Relaxed crystal structures

Cs6HgP2Te (R-3m), relaxed in PBE:
{"group": "R-3m", "cell": {"a": 6.293, "c": 44.254}, "sites": [["Hg", "3a", 0, 0, 0], ["Te", "3b", 0, 0, 0.5], ["P", "6c", 0, 0, 0.0547], ["Cs", "6c", 0, 0, 0.1352], ["Cs", "6c", 0, 0, 0.3], ["Cs", "6c", 0, 0, 0.4131]]}

Cs6CaP2Te (R-3m), relaxed in PBE:
{"group": "R-3m", "cell": {"a": 6.38, "c": 46.164}, "sites": [["Ca", "3a", 0, 0, 0], ["Te", "3b", 0, 0, 0.5], ["P", "6c", 0, 0, 0.0586], ["Cs", "6c", 0, 0, 0.1383], ["Cs", "6c", 0, 0, 0.2834], ["Cs", "6c", 0, 0, 0.4165]]}

Cs6MgP2Te (R-3m), relaxed in PBE:
{"group": "R-3m", "cell": {"a": 6.327, "c": 44.22}, "sites": [["Mg", "3a", 0, 0, 0], ["Te", "3b", 0, 0, 0.5], ["P", "6c", 0, 0, 0.0543], ["Cs", "6c", 0, 0, 0.136], ["Cs", "6c", 0, 0, 0.2974], ["Cs", "6c", 0, 0, 0.4128]]}

Cs6CdP2Te (R-3m), relaxed in PBE:
{"group": "R-3m", "cell": {"a": 6.311, "c": 44.236}, "sites": [["Cd", "3a", 0, 0, 0], ["Te", "3b", 0, 0, 0.5], ["P", "6c", 0, 0, 0.0548], ["Cs", "6c", 0, 0, 0.1356], ["Cs", "6c", 0, 0, 0.299], ["Cs", "6c", 0, 0, 0.4129]]}
